Relaxed structures from a DFT study of these cases:
- MoCl5 adsorbed on a full inhibitor layer of acetic acid (bound by AcOH → C2H3O2* + ½ H2; 6.7 per nm²) on bare Cu(111)
- the reaction [C2H3O2]* + MoCl5 → Cl* + [C2H3O2]MoCl4* at a full inhibitor layer of acetic acid (bound by AcOH → C2H3O2* + ½ H2; 6.7 per nm²) on bare Cu(111)
- the reaction MoCl5 → MoCl4* + Cl* at a full inhibitor layer of acetic acid (bound by AcOH → C2H3O2* + ½ H2; 6.7 per nm²) on bare Cu(111)
- MoCl5 adsorbed on a full inhibitor layer of acetic acid (bound by AcOH → C2H3O2* + ½ H2; 6.7 per nm²), less one molecule per cell, on bare Cu(111)
- the reaction MoCl5 → MoCl4* + Cl* at a full inhibitor layer of acetic acid (bound by AcOH → C2H3O2* + ½ H2; 6.7 per nm²), less one molecule per cell, on bare Cu(111)
- the reaction [C2H3O2]* + MoCl5 → Cl* + [C2H3O2]MoCl4* at a full inhibitor layer of acetic acid (bound by AcOH → C2H3O2* + ½ H2; 6.7 per nm²), less one molecule per cell, on bare Cu(111)
- the reaction MoCl5 → MoCl5* (between the inhibitors) at a full inhibitor layer of acetic acid (bound by AcOH → C2H3O2* + ½ H2; 6.7 per nm²), less one molecule per cell, on bare Cu(111)

They can include metastable forms and reference structures, such as a clean host or a free molecule. Learned potentials proposed many of the starting structures, and made any amorphous part.

A slab (C20Cl5Cu108H30MoO20, net moment 1.7 μB), relaxed in r2SCAN+rVV10 with the first 54 atoms held:
184
Lattice="13.0813 0 0 -6.5407 11.3288 0 0 0 27.5" pbc="T T F"
Cu 2.907 0 6
Cu 7.267 0 6
Cu 11.628 0 6
Cu 0.727 1.259 6
Cu 5.087 1.259 6
Cu 9.448 1.259 6
Cu -1.454 2.518 6
Cu 2.907 2.518 6
Cu 7.267 2.518 6
Cu 0.727 3.776 6
Cu 5.087 3.776 6
Cu 9.448 3.776 6
Cu -1.454 5.035 6
Cu 2.907 5.035 6
Cu 7.267 5.035 6
Cu -3.634 6.294 6
Cu 0.727 6.294 6
Cu 5.087 6.294 6
Cu -1.454 7.553 6
Cu 2.907 7.553 6
Cu 7.267 7.553 6
Cu -3.634 8.811 6
Cu 0.727 8.811 6
Cu 5.087 8.811 6
Cu -5.814 10.07 6
Cu -1.453 10.07 6
Cu 2.907 10.07 6
Cu 1.454 0 8.055
Cu 5.814 0 8.055
Cu 10.174 0 8.055
Cu -0.727 1.259 8.055
Cu 3.634 1.259 8.055
Cu 7.994 1.259 8.055
Cu 1.454 2.518 8.055
Cu 5.814 2.518 8.055
Cu 10.174 2.518 8.055
Cu -0.727 3.776 8.055
Cu 3.634 3.776 8.055
Cu 7.994 3.776 8.055
Cu -2.907 5.035 8.055
Cu 1.454 5.035 8.055
Cu 5.814 5.035 8.055
Cu -0.727 6.294 8.055
Cu 3.634 6.294 8.055
Cu 7.994 6.294 8.055
Cu -2.907 7.553 8.055
Cu 1.454 7.553 8.055
Cu 5.814 7.553 8.055
Cu -5.087 8.811 8.055
Cu -0.727 8.811 8.055
Cu 3.634 8.811 8.055
Cu -2.907 10.07 8.055
Cu 1.454 10.07 8.055
Cu 5.814 10.07 8.055
Cu 6.513 1.239 10.07
Cu 10.904 1.241 10.129
Cu 4.343 2.491 10.147
Cu 8.733 2.503 10.074
Cu 2.161 3.736 10.091
Cu 6.542 3.749 10.085
Cu 10.898 3.757 10.135
Cu -0.019 5.006 10.122
Cu 4.356 5.011 10.079
Cu 8.692 5.015 10.09
Cu -2.188 6.276 10.076
Cu 2.159 6.284 10.099
Cu 6.517 6.281 10.124
Cu -0.004 7.537 10.064
Cu 4.347 7.54 10.133
Cu 8.693 7.56 10.085
Cu -2.207 8.805 10.133
Cu 2.193 8.8 10.084
Cu -0.023 10.047 10.061
Cu 4.36 10.062 10.149
Cu -2.205 11.313 10.127
Cu 2.191 11.312 10.093
Cu 2.167 1.247 10.159
Cu 0 2.489 10.165
Cu 6.532 8.796 10.151
Cu -4.384 10.05 10.169
Cu 6.54 11.31 10.187
Cu 2.897 5.025 12.036
Cu 9.435 6.277 12.025
Cu 0.726 8.816 12.04
Cu 0.706 11.282 12.036
Cu 9.436 1.254 12.118
Cu 7.275 2.438 12.051
Cu 5.123 3.744 12.107
Cu 9.414 3.8 12.121
Cu 7.245 4.986 12.15
Cu 0.709 6.296 12.124
Cu 5.014 6.273 12.147
Cu -1.439 7.542 12.079
Cu -1.43 10.04 12.147
Cu 11.591 0.001 12.205
Cu 0.751 1.248 12.248
Cu 5.108 1.24 12.177
Cu -1.457 2.524 12.169
Cu 2.935 2.551 12.204
Cu 0.722 3.795 12.16
Cu -1.515 5.03 12.162
Cu 2.846 7.524 12.154
Cu 7.26 7.481 12.16
Cu -3.621 8.756 12.201
Cu 5.058 8.782 12.154
Cu 7.25 10.015 12.245
Cu 2.863 10.058 12.157
Cu -3.623 11.296 12.156
O 8.376 1.705 13.784
O 6.131 4.175 13.842
O -0.337 7.14 13.76
O 1.114 4.316 14.024
O 7.722 6.901 14.018
O 2.294 9.872 14.029
O -0.895 10.187 14.02
O 2.913 0.004 14.079
O 11.349 0.227 14.127
O 5.505 1.099 14.097
O 11.538 2.457 14.096
O 3.088 3.254 14.09
O 9.006 3.835 14.057
O -1.64 5.365 14.121
O 4.827 5.969 14.091
O 2.482 7.635 14.075
O -3.443 8.067 14.06
O 5.109 8.754 14.076
O 1.048 1.237 14.198
O 7.113 9.741 14.19
C 8.566 2.756 14.511
C -0.928 6.298 14.542
C 2.138 3.891 14.635
C 5.511 5.039 14.571
C 8.75 7.356 14.615
C 2.373 8.759 14.635
C -0.906 11.295 14.64
C 2.021 0.626 14.719
C 11.445 1.352 14.697
C 6.09 9.221 14.715
C 8.178 2.642 15.938
H 7.096 2.512 15.965
C -0.712 6.497 16.004
C 8.936 6.972 16.048
C 2.23 4.212 16.097
C 5.634 4.908 16.051
H 9.386 5.975 16.064
C 2.282 8.79 16.132
C -0.697 11.236 16.123
C 2.184 0.65 16.21
C 11.436 1.364 16.197
H 2.514 5.265 16.182
H 0.361 6.453 16.197
C 6.017 9.126 16.211
H 6.675 5.049 16.341
H -1.051 7.499 16.276
H 0.37 11.09 16.309
H 3.152 1.097 16.443
H 8.62 1.761 16.402
H 5.356 3.9 16.36
H 1.227 8.727 16.41
H 12.373 0.927 16.545
H 8.46 3.538 16.483
H 5.747 8.108 16.495
H 2.677 9.727 16.522
H -1.232 10.384 16.542
H 10.632 0.735 16.578
H 5.539 0.83 16.609
H 11.336 2.373 16.59
H 2.978 3.604 16.596
H 1.253 4.087 16.564
H 5.017 5.641 16.563
H -1.235 5.746 16.589
H 7.984 6.908 16.571
H -3.48 7.662 16.561
H 2.808 7.941 16.565
H 5.221 9.785 16.561
H -4.336 10.954 16.582
H 1.395 1.214 16.7
H 6.954 9.411 16.681
Cl 10.205 4.367 18.416
Cl 6.425 2.667 18.81
Cl 7.406 5.709 19.307
Cl 9.344 1.411 19.411
Mo 8.386 3.567 19.554
Cl 8.545 3.696 21.761

A slab (C20Cl5Cu108H30MoO20, net moment 1.7 μB), relaxed in r2SCAN+rVV10 with the first 54 atoms held:
184
Lattice="13.0813 0 0 -6.5407 11.3288 0 0 0 27.5" pbc="T T F"
Cu 2.907 0 6
Cu 7.267 0 6
Cu 11.628 0 6
Cu 0.727 1.259 6
Cu 5.087 1.259 6
Cu 9.448 1.259 6
Cu -1.454 2.518 6
Cu 2.907 2.518 6
Cu 7.267 2.518 6
Cu 0.727 3.776 6
Cu 5.087 3.776 6
Cu 9.448 3.776 6
Cu -1.454 5.035 6
Cu 2.907 5.035 6
Cu 7.267 5.035 6
Cu -3.634 6.294 6
Cu 0.727 6.294 6
Cu 5.087 6.294 6
Cu -1.454 7.553 6
Cu 2.907 7.553 6
Cu 7.267 7.553 6
Cu -3.634 8.811 6
Cu 0.727 8.811 6
Cu 5.087 8.811 6
Cu -5.814 10.07 6
Cu -1.453 10.07 6
Cu 2.907 10.07 6
Cu 1.454 0 8.055
Cu 5.814 0 8.055
Cu 10.174 0 8.055
Cu -0.727 1.259 8.055
Cu 3.634 1.259 8.055
Cu 7.994 1.259 8.055
Cu 1.454 2.518 8.055
Cu 5.814 2.518 8.055
Cu 10.174 2.518 8.055
Cu -0.727 3.776 8.055
Cu 3.634 3.776 8.055
Cu 7.994 3.776 8.055
Cu -2.907 5.035 8.055
Cu 1.454 5.035 8.055
Cu 5.814 5.035 8.055
Cu -0.727 6.294 8.055
Cu 3.634 6.294 8.055
Cu 7.994 6.294 8.055
Cu -2.907 7.553 8.055
Cu 1.454 7.553 8.055
Cu 5.814 7.553 8.055
Cu -5.087 8.811 8.055
Cu -0.727 8.811 8.055
Cu 3.634 8.811 8.055
Cu -2.907 10.07 8.055
Cu 1.454 10.07 8.055
Cu 5.814 10.07 8.055
Cu 6.52 1.231 10.081
Cu 10.898 1.238 10.133
Cu 2.162 1.252 10.143
Cu 4.34 2.51 10.122
Cu 8.734 2.503 10.082
Cu 6.546 3.741 10.074
Cu 2.147 3.751 10.091
Cu 10.891 3.761 10.134
Cu -0.028 5.014 10.119
Cu 4.361 5.025 10.09
Cu 8.704 5.013 10.097
Cu -2.2 6.287 10.09
Cu 2.168 6.263 10.11
Cu 6.531 6.283 10.108
Cu 0.008 7.545 10.074
Cu 4.359 7.54 10.13
Cu 8.711 7.563 10.078
Cu -2.191 8.813 10.112
Cu 2.2 8.783 10.087
Cu 6.534 8.806 10.134
Cu 0 10.043 10.071
Cu 4.361 10.074 10.147
Cu -2.205 11.327 10.106
Cu 2.172 11.307 10.114
Cu -0.001 2.493 10.158
Cu -4.386 10.058 10.156
Cu 6.535 11.319 10.203
Cu 9.421 1.223 12.126
Cu 5.069 1.3 12.145
Cu 7.278 2.43 12.061
Cu 11.609 2.516 12.138
Cu 5.133 3.756 12.091
Cu -1.543 5.047 12.15
Cu 2.927 4.989 12.079
Cu 7.245 4.965 12.107
Cu 0.713 6.286 12.118
Cu 9.408 6.277 12.063
Cu 2.888 7.457 12.137
Cu 7.272 7.53 12.114
Cu -1.427 7.565 12.076
Cu 0.769 8.801 12.082
Cu 5.066 8.795 12.138
Cu 2.893 10.032 12.142
Cu -1.439 10.063 12.098
Cu -3.622 11.317 12.138
Cu 0.681 11.275 12.101
Cu 2.894 2.536 12.157
Cu 0.677 3.81 12.165
Cu 9.408 3.772 12.154
Cu 5.08 6.289 12.161
Cu -3.581 8.798 12.16
Cu 7.253 10.022 12.246
Cu 11.587 0.009 12.256
Cu 0.755 1.254 12.256
O 8.314 1.656 13.807
O 6.216 4.165 13.81
O 8.214 6.748 13.773
O -0.317 7.154 13.764
O -0.557 10.54 13.821
O 3.078 3.77 13.857
O 2.075 9.562 13.898
O 5.326 1.324 14.13
O 11.619 2.52 14.054
O 9.047 3.745 14.125
O 0.908 4.236 14.11
O -1.716 5.447 14.093
O 5.158 6.101 14.141
O 2.581 7.392 14.098
O -3.324 8.334 14.096
O 5.027 8.852 14.065
O -3.599 11.251 14.072
O 11.389 0.299 14.217
O 1.148 1.253 14.205
O 7.119 9.631 14.189
C -0.928 6.31 14.533
C -4.096 7.452 14.537
C 5.655 0.202 14.572
C 8.599 2.668 14.562
C 2.055 4.069 14.58
C 5.715 5.074 14.575
C 2.328 8.517 14.593
C 2.053 0.533 14.723
C 11.532 1.452 14.717
C 6.048 9.205 14.712
C 8.342 2.479 16.021
C 2.292 4.274 16.042
C 5.838 4.86 16.049
C -0.66 6.422 15.99
C 8.954 7.126 15.985
C -0.817 11.277 16.042
H 9.451 6.162 16.121
C 2.265 8.68 16.079
C 2.074 0.401 16.218
C 11.622 1.594 16.21
H 7.263 2.396 16.158
H 2.697 5.283 16.163
H 0.415 6.473 16.155
C 5.967 9.105 16.207
H 8.78 1.536 16.35
H 5.464 3.867 16.299
H 6.894 4.89 16.326
H 7.928 7.002 16.327
H -1.357 10.357 16.269
H 0.227 11.114 16.318
H 3.041 3.574 16.406
H -1.079 7.36 16.364
H 1.221 8.809 16.375
H 2.805 9.584 16.361
H -0.4 1.58 16.472
H 11.221 2.556 16.526
H -1.085 5.586 16.538
H 5.412 8.21 16.486
H -3.641 11.104 16.546
H -5.404 11.276 16.538
H 5.317 0.779 16.614
H 8.73 3.306 16.609
H 1.367 4.194 16.608
H 5.296 5.622 16.603
H 2.677 7.815 16.595
H -3.627 7.886 16.578
H 5.404 9.969 16.569
H 11.124 0.777 16.727
H 2.136 1.384 16.686
H 6.949 9.105 16.674
Cl 10.162 4.816 18.519
Cl -1.991 8.796 18.579
Cl -0.166 6.261 19.442
Cl 8.315 7.331 19.415
Mo -2.466 6.792 19.577
Cl -2.488 6.763 21.8

A slab (C20Cl5Cu108H30MoO20, net moment 2 μB), relaxed in r2SCAN+rVV10 with the first 54 atoms held:
184
Lattice="13.0813 0 0 -6.5407 11.3288 0 0 0 27.5" pbc="T T F"
Cu 2.907 0 6
Cu 7.267 0 6
Cu 11.628 0 6
Cu 0.727 1.259 6
Cu 5.087 1.259 6
Cu 9.448 1.259 6
Cu -1.454 2.518 6
Cu 2.907 2.518 6
Cu 7.267 2.518 6
Cu 0.727 3.776 6
Cu 5.087 3.776 6
Cu 9.448 3.776 6
Cu -1.454 5.035 6
Cu 2.907 5.035 6
Cu 7.267 5.035 6
Cu -3.634 6.294 6
Cu 0.727 6.294 6
Cu 5.087 6.294 6
Cu -1.454 7.553 6
Cu 2.907 7.553 6
Cu 7.267 7.553 6
Cu -3.634 8.811 6
Cu 0.727 8.811 6
Cu 5.087 8.811 6
Cu -5.814 10.07 6
Cu -1.453 10.07 6
Cu 2.907 10.07 6
Cu 1.454 0 8.055
Cu 5.814 0 8.055
Cu 10.174 0 8.055
Cu -0.727 1.259 8.055
Cu 3.634 1.259 8.055
Cu 7.994 1.259 8.055
Cu 1.454 2.518 8.055
Cu 5.814 2.518 8.055
Cu 10.174 2.518 8.055
Cu -0.727 3.776 8.055
Cu 3.634 3.776 8.055
Cu 7.994 3.776 8.055
Cu -2.907 5.035 8.055
Cu 1.454 5.035 8.055
Cu 5.814 5.035 8.055
Cu -0.727 6.294 8.055
Cu 3.634 6.294 8.055
Cu 7.994 6.294 8.055
Cu -2.907 7.553 8.055
Cu 1.454 7.553 8.055
Cu 5.814 7.553 8.055
Cu -5.087 8.811 8.055
Cu -0.727 8.811 8.055
Cu 3.634 8.811 8.055
Cu -2.907 10.07 8.055
Cu 1.454 10.07 8.055
Cu 5.814 10.07 8.055
Cu 6.521 1.246 10.103
Cu 10.904 1.241 10.083
Cu 0.003 2.509 10.144
Cu 4.329 2.505 10.143
Cu 8.708 2.49 10.088
Cu 6.519 3.75 10.12
Cu 10.888 3.768 10.089
Cu -0.014 5.012 10.119
Cu 4.337 5.013 10.137
Cu 8.695 5.036 10.058
Cu -2.188 6.286 10.069
Cu 2.175 6.273 10.148
Cu 6.532 6.273 10.136
Cu 0.013 7.533 10.075
Cu 8.704 7.561 10.086
Cu -2.186 8.81 10.101
Cu 2.194 8.787 10.112
Cu 6.537 8.779 10.134
Cu 0.001 10.034 10.069
Cu 4.38 10.038 10.095
Cu -4.373 10.056 10.127
Cu -2.205 11.325 10.103
Cu 2.167 11.307 10.072
Cu 6.537 11.317 10.15
Cu 2.142 1.248 10.151
Cu 2.167 3.755 10.157
Cu 4.351 7.524 10.165
Cu 9.404 3.787 12.045
Cu -3.631 6.299 12.044
Cu 5.077 1.248 12.135
Cu 9.41 1.253 12.089
Cu 7.257 2.43 12.147
Cu 11.547 2.538 12.089
Cu -1.543 5.033 12.125
Cu 7.277 4.981 12.143
Cu 0.692 6.286 12.141
Cu -1.423 7.565 12.063
Cu -3.567 8.792 12.143
Cu 0.767 8.779 12.114
Cu 2.912 10.023 12.081
Cu -1.425 10.052 12.099
Cu -3.645 11.298 12.129
Cu 0.74 11.255 12.069
Cu 5.058 11.309 12.141
Cu 2.856 2.493 12.196
Cu 5.072 3.744 12.156
Cu 0.67 3.806 12.192
Cu 2.88 5.051 12.19
Cu 5.11 6.265 12.168
Cu 2.909 7.535 12.238
Cu 7.325 7.516 12.174
Cu 5.101 8.772 12.172
Cu 7.267 10.041 12.151
Cu 0.631 1.262 12.252
O -0.231 10.44 13.748
O 8.455 4.422 13.796
O -0.429 7.055 13.785
Cl 3.34 11.283 13.927
O 2.922 0.006 14.047
O 11.38 2.616 14.012
O 7.93 7.182 14.033
O 2.101 8.21 14.041
O 5.388 1.113 14.074
O 2.798 2.24 14.127
O 7.825 2.304 14.077
O 5.342 3.833 14.076
O 0.693 4.16 14.131
O 2.705 5.131 14.14
O -1.95 5.445 14.059
O 5.415 6.067 14.071
O -3.272 8.4 14.061
O 5.188 8.937 14.113
O 7.19 9.923 14.074
O 0.091 1.285 14.17
C 5.906 0.075 14.519
C 8.315 3.365 14.522
C -1.163 6.298 14.526
C -4.195 7.752 14.631
C 2.859 1.101 14.668
C -0.84 1.971 14.676
C 1.744 4.548 14.717
C 5.441 4.945 14.654
C 6.168 9.501 14.676
H 4.104 7.063 15.222
C 2.299 8.221 15.274
C 8.808 3.448 15.927
H 9.868 3.699 15.869
C 3.449 7.552 15.931
C -1.025 6.49 15.992
C -0.428 11.244 15.978
C 5.615 4.946 16.145
C -4.151 7.603 16.124
O 1.495 8.833 16.086
C 2.854 1.036 16.166
C -0.996 1.996 16.166
C 1.855 4.327 16.195
H -1.292 7.515 16.248
C 6.113 9.722 16.161
H 0.647 11.284 16.169
H 0.021 6.386 16.272
H -0.782 10.265 16.298
H 11.156 1.485 16.427
H 2.848 3.94 16.413
H 8.306 4.264 16.446
H 6.356 5.693 16.429
H -3.764 6.607 16.351
H 5.228 10.316 16.404
H 3.082 0.03 16.508
H 5.622 0.709 16.531
H 1.866 1.325 16.522
H 8.665 2.508 16.455
H -1.083 3.029 16.504
H 1.099 3.629 16.54
H 5.897 3.958 16.501
H 7.925 7.665 16.532
H 4.018 8.321 16.46
H 7.01 10.234 16.499
H 3.572 1.749 16.571
H 4.671 5.231 16.611
H -1.626 5.783 16.558
H -3.507 8.349 16.58
H -0.173 1.499 16.67
H 1.731 5.261 16.745
H 3.061 6.854 16.676
H 6.011 8.772 16.686
Cl 2.866 11.213 17.393
Mo 1.883 9.126 18.041
Cl 1.026 6.978 18.585
Cl 0.249 10.158 19.179
Cl 3.705 8.716 19.316

A slab (C20Cl5Cu108H30MoO20, net moment 2 μB), relaxed in r2SCAN+rVV10 with the first 54 atoms held:
184
Lattice="13.0813 0 0 -6.5407 11.3288 0 0 0 27.5" pbc="T T F"
Cu 2.907 0 6
Cu 7.267 0 6
Cu 11.628 0 6
Cu 0.727 1.259 6
Cu 5.087 1.259 6
Cu 9.448 1.259 6
Cu -1.454 2.518 6
Cu 2.907 2.518 6
Cu 7.267 2.518 6
Cu 0.727 3.776 6
Cu 5.087 3.776 6
Cu 9.448 3.776 6
Cu -1.454 5.035 6
Cu 2.907 5.035 6
Cu 7.267 5.035 6
Cu -3.634 6.294 6
Cu 0.727 6.294 6
Cu 5.087 6.294 6
Cu -1.454 7.553 6
Cu 2.907 7.553 6
Cu 7.267 7.553 6
Cu -3.634 8.811 6
Cu 0.727 8.811 6
Cu 5.087 8.811 6
Cu -5.814 10.07 6
Cu -1.453 10.07 6
Cu 2.907 10.07 6
Cu 1.454 0 8.055
Cu 5.814 0 8.055
Cu 10.174 0 8.055
Cu -0.727 1.259 8.055
Cu 3.634 1.259 8.055
Cu 7.994 1.259 8.055
Cu 1.454 2.518 8.055
Cu 5.814 2.518 8.055
Cu 10.174 2.518 8.055
Cu -0.727 3.776 8.055
Cu 3.634 3.776 8.055
Cu 7.994 3.776 8.055
Cu -2.907 5.035 8.055
Cu 1.454 5.035 8.055
Cu 5.814 5.035 8.055
Cu -0.727 6.294 8.055
Cu 3.634 6.294 8.055
Cu 7.994 6.294 8.055
Cu -2.907 7.553 8.055
Cu 1.454 7.553 8.055
Cu 5.814 7.553 8.055
Cu -5.087 8.811 8.055
Cu -0.727 8.811 8.055
Cu 3.634 8.811 8.055
Cu -2.907 10.07 8.055
Cu 1.454 10.07 8.055
Cu 5.814 10.07 8.055
Cu 6.519 1.243 10.101
Cu 10.905 1.244 10.085
Cu 2.141 1.253 10.148
Cu 0.003 2.512 10.147
Cu 4.33 2.504 10.146
Cu 8.71 2.491 10.088
Cu 6.52 3.747 10.12
Cu 10.888 3.769 10.097
Cu -0.018 5.012 10.123
Cu 4.339 5.013 10.139
Cu 8.697 5.04 10.069
Cu -2.201 6.284 10.089
Cu 2.174 6.273 10.147
Cu 6.532 6.267 10.126
Cu 0.012 7.53 10.073
Cu -4.369 7.565 10.081
Cu -2.177 8.81 10.094
Cu 2.197 8.785 10.112
Cu 6.532 8.786 10.119
Cu 0.005 10.034 10.065
Cu 4.377 10.041 10.095
Cu -4.373 10.06 10.122
Cu -2.206 11.325 10.103
Cu 2.169 11.308 10.071
Cu 2.167 3.757 10.156
Cu 4.352 7.519 10.17
Cu 6.537 11.317 10.152
Cu 5.072 1.245 12.141
Cu 9.416 1.251 12.088
Cu 7.252 2.421 12.139
Cu 11.554 2.537 12.097
Cu 9.404 3.785 12.05
Cu -1.55 5.038 12.14
Cu 7.269 4.963 12.146
Cu 0.694 6.284 12.142
Cu 9.428 6.318 12.083
Cu 7.298 7.545 12.121
Cu -1.42 7.567 12.063
Cu -3.54 8.825 12.126
Cu 0.769 8.777 12.105
Cu 2.911 10.021 12.085
Cu -1.411 10.06 12.093
Cu -3.65 11.31 12.122
Cu 0.748 11.254 12.067
Cu 5.063 11.307 12.143
Cu 0.636 1.253 12.249
Cu 2.853 2.498 12.198
Cu 5.069 3.742 12.16
Cu 0.671 3.807 12.196
Cu 2.889 5.054 12.183
Cu 5.124 6.264 12.183
Cu 2.911 7.533 12.241
Cu 5.095 8.773 12.169
Cu 7.271 10.032 12.153
O -0.219 10.43 13.743
O 8.496 4.313 13.812
O 8.308 6.98 13.794
O -0.399 7.066 13.779
Cl 3.359 11.279 13.926
O 2.884 0.015 14.036
O 11.426 2.599 14.021
O 5.366 1.085 14.083
O 2.811 2.249 14.133
O 7.802 2.216 14.068
O 5.355 3.832 14.079
O 0.725 4.159 14.131
O 2.741 5.125 14.131
O -1.898 5.441 14.085
O 5.567 6.059 14.082
O 2.148 8.196 14.061
O -3.184 8.515 14.096
O 5.171 8.93 14.118
O 7.241 9.76 14.074
O 0.104 1.223 14.171
C 5.918 0.06 14.52
C 8.333 3.252 14.523
C -1.133 6.321 14.535
C -4.039 7.718 14.543
C 2.863 1.107 14.666
C -0.806 1.936 14.682
C 1.782 4.541 14.712
C 5.527 4.931 14.66
C 6.183 9.433 14.679
H 4.16 7.038 15.212
C 2.361 8.196 15.289
C 8.84 3.3 15.926
H 9.882 3.618 15.877
C 3.481 7.468 15.935
C -1.037 6.58 15.994
C -4.227 7.542 16.016
C -0.375 11.238 15.973
O 1.585 8.838 16.108
H 0.705 11.278 16.134
C 2.893 1.022 16.163
C -0.946 1.976 16.173
C 1.885 4.316 16.189
C 5.716 4.911 16.15
H -1.412 7.585 16.197
H 7.79 7.555 16.238
C 6.127 9.696 16.156
H 0.006 6.594 16.301
H 9.232 6.556 16.291
H -0.717 10.259 16.308
H 11.194 1.496 16.448
H 8.751 2.332 16.413
H 6.552 5.554 16.424
H 5.249 10.308 16.379
H 3.248 0.045 16.48
H 5.689 0.706 16.536
H 1.876 1.16 16.533
H -0.994 3.014 16.503
H 1.294 3.452 16.475
H 5.875 3.896 16.505
H 8.292 4.056 16.488
H 2.926 4.165 16.467
H 7.032 10.2 16.484
H 3.513 1.814 16.577
H 4.827 5.323 16.629
H -1.585 5.845 16.578
H 3.053 6.707 16.591
H 4.025 8.174 16.567
H -3.708 8.311 16.583
H -0.134 1.456 16.673
H 1.507 5.178 16.743
H 6.007 8.765 16.711
Cl 2.919 11.214 17.436
Mo 1.932 9.124 18.064
Cl 1.074 6.969 18.584
Cl 0.278 10.144 19.186
Cl 3.749 8.701 19.345
